Relaxed point defects in ZnS (F-43m)

Each is one defect in a periodic cell, named by the atoms that it adds and removes. Nearby atoms may have rearranged, and its site needn't be the most stable one. Unless it was free, the lattice is the bulk crystal's, which may come from another functional.

One Zn vacancy (S32Zn31, net moment 1.8 μB), relaxed in r2SCAN:
63
Lattice="0 10.7779 0 -10.7779 0 0 -10.7779 10.7779 10.7779" pbc="T T T"
Zn -5.389 0 0
Zn -8.122 2.655 0.025
Zn -5.389 5.389 0
Zn 0 5.389 0
Zn -2.655 8.122 0.025
S -9.456 1.322 1.322
S -4.037 1.348 1.348
S -6.739 4.039 1.345
S -1.348 4.037 1.348
S -9.43 6.741 1.348
S -4.039 6.739 1.345
S -6.741 9.43 1.348
S -1.322 9.456 1.322
Zn -10.753 2.655 2.655
Zn -5.389 2.688 2.688
Zn -8.09 5.389 2.688
Zn -2.688 5.389 2.688
Zn -10.802 8.122 2.655
Zn -5.389 8.09 2.688
Zn -8.122 10.802 2.655
Zn -2.655 10.753 2.655
S -9.433 4.039 4.039
S -4.042 4.042 4.042
S -12.123 6.739 4.039
S -6.736 6.736 4.042
S -9.43 9.43 4.037
S -4.039 9.433 4.039
S -12.126 12.126 4.037
S -6.739 12.123 4.039
Zn -10.778 5.389 5.389
Zn -5.389 5.389 5.389
Zn -13.466 8.09 5.389
Zn -8.09 8.09 5.389
Zn -10.778 10.778 5.389
Zn -5.389 10.778 5.389
Zn -13.466 13.466 5.389
Zn -8.09 13.466 5.389
S -14.82 6.736 6.736
S -9.433 6.739 6.739
S -12.126 9.43 6.741
S -6.739 9.433 6.739
S -14.817 12.123 6.739
S -9.43 12.126 6.741
S -12.123 14.817 6.739
S -6.736 14.82 6.736
Zn -16.166 8.09 8.09
Zn -10.753 8.122 8.122
Zn -13.433 10.802 8.122
Zn -8.122 10.753 8.122
Zn -10.802 13.433 8.122
Zn -16.167 13.466 8.09
Zn -13.466 16.167 8.09
Zn -8.09 16.166 8.09
S -14.815 9.43 9.43
S -17.519 12.126 9.43
S -14.817 14.817 9.433
S -9.43 14.815 9.43
S -17.516 17.516 9.433
S -12.126 17.519 9.43
S -9.456 9.456 9.456
S -12.1 12.1 9.456
Zn -13.433 13.433 10.753
Zn -18.9 18.9 10.753
